Relaxed structures from a DFT study of the aqueous cleavage of the Si-Sn bond of Si(OH)3-SnH3 (a cluster model of SiGeSn) by F⁻; 3 further explicit waters

They can include metastable forms and fragments. Learned potentials proposed many of the starting structures.

The reactants' complex (1 F, 12 H, 6 O, 1 Si and 1 Sn atoms, charge -1, singlet), relaxed in B3LYP-D4 in a continuum of water:
21
pbc="F F F"
O -1.569 1.723 2.437
Si -0.903 0.938 1.143
O -0.936 -0.663 1.451
O 0.602 1.577 1.083
Sn -2.252 1.505 -0.987
F 0.143 -2.351 -0.067
O 2.556 -2.026 0.867
O 0.672 -0.952 -2.2
O 2.394 0.395 -0.492
H -2.492 1.527 2.658
H -0.521 -1.338 0.816
H 1.281 1.159 0.477
H -3.914 1.074 -0.845
H -1.687 0.704 -2.406
H -2.217 3.187 -1.357
H 1.627 -2.213 0.556
H 2.488 -1.937 1.829
H 0.417 -1.521 -1.421
H -0.113 -0.409 -2.377
H 2.6 -0.407 0.046
H 1.826 0.028 -1.213

The products' complex (1 F, 12 H, 6 O, 1 Si and 1 Sn atoms, charge -1, singlet), relaxed in B3LYP-D4 in a continuum of water:
21
pbc="F F F"
O -1.662 -1.894 0.485
Si -1.822 -0.893 -0.805
O -0.896 -1.456 -2.06
O -1.66 0.645 -0.5
Sn 2.532 -0.107 -0.172
F -3.303 -1.266 -1.377
O -0.482 -0.905 2.726
O -0.238 2.173 -2.145
O -0.576 1.594 1.678
H -1.238 -1.539 1.309
H 0.036 -1.185 -2.057
H 1.852 -0.132 -1.746
H 4.21 -0.434 -0.286
H 2.299 1.441 0.518
H 1.777 -1.3 0.791
H -0.454 0.046 2.436
H 0.44 -1.201 2.672
H 0.629 1.742 -2.18
H -0.778 1.585 -1.54
H 0.327 1.842 1.427
H -0.993 1.245 0.825

An intermediate (1 F, 12 H, 6 O, 1 Si and 1 Sn atoms, charge -1, singlet), relaxed in B3LYP-D4 in a continuum of water:
21
pbc="F F F"
O 1.298 -1.648 1.193
Si -0.072 -1.946 0.372
O -1.449 -1.631 1.158
O -0.074 -1.253 -1.101
Sn 1.681 2.461 1.546
F -0.061 -3.548 0.194
O 2.046 0.129 -1.823
O -2.258 0.886 0.981
O -2.007 0.637 -1.757
H 1.529 -0.711 1.423
H 0.764 -0.793 -1.41
H 2.883 -0.284 -1.556
H 1.532 2.139 -0.233
H -0.099 2.193 1.755
H 1.994 0.7 1.856
H 1.939 0.893 -1.208
H -1.357 -0.089 -1.62
H -1.789 -0.687 1.147
H -2.25 0.928 -0.006
H -2.775 0.213 -2.169
H -1.474 1.41 1.257

An intermediate (1 F, 12 H, 6 O, 1 Si and 1 Sn atoms, charge -1, singlet), relaxed in B3LYP-D4 in a continuum of water:
21
pbc="F F F"
O -0.216 -1.834 1.033
Si -0.943 -0.414 1.605
O -0.025 0.961 1.741
O -2.597 -0.364 1.904
Sn -1.692 0.046 -1.03
F -0.603 -0.843 3.228
O 2.504 0.834 -1.453
O 1.811 -1.737 -0.818
O 0.717 2.575 -0.348
H 0.135 -2.394 1.747
H 0.126 1.516 0.94
H -2.823 -0.544 2.833
H -2.509 1.557 -1.423
H -0.568 0.003 -2.38
H -2.9 -1.07 -1.667
H 2.261 -0.094 -1.204
H 3.389 0.971 -1.083
H 1.468 -2.15 -1.625
H 1.056 -1.766 -0.181
H 1.36 1.969 -0.797
H 0.049 2.777 -1.02

A reactant or product on its own (6 H, 3 O, 1 Si and 1 Sn atoms, singlet), relaxed in B3LYP-D4 in a continuum of water:
11
pbc="F F F"
O 0.741 -1.498 -1.306
Si 0.299 0.005 -0.796
O -0.812 0.553 -1.881
O 1.63 0.961 -0.966
Sn -0.602 -0.007 1.621
H 0.103 -2.224 -1.229
H -1.271 1.389 -1.703
H 2.364 0.856 -0.341
H -1.789 -1.231 1.83
H 0.66 -0.303 2.747
H -1.324 1.498 2.024
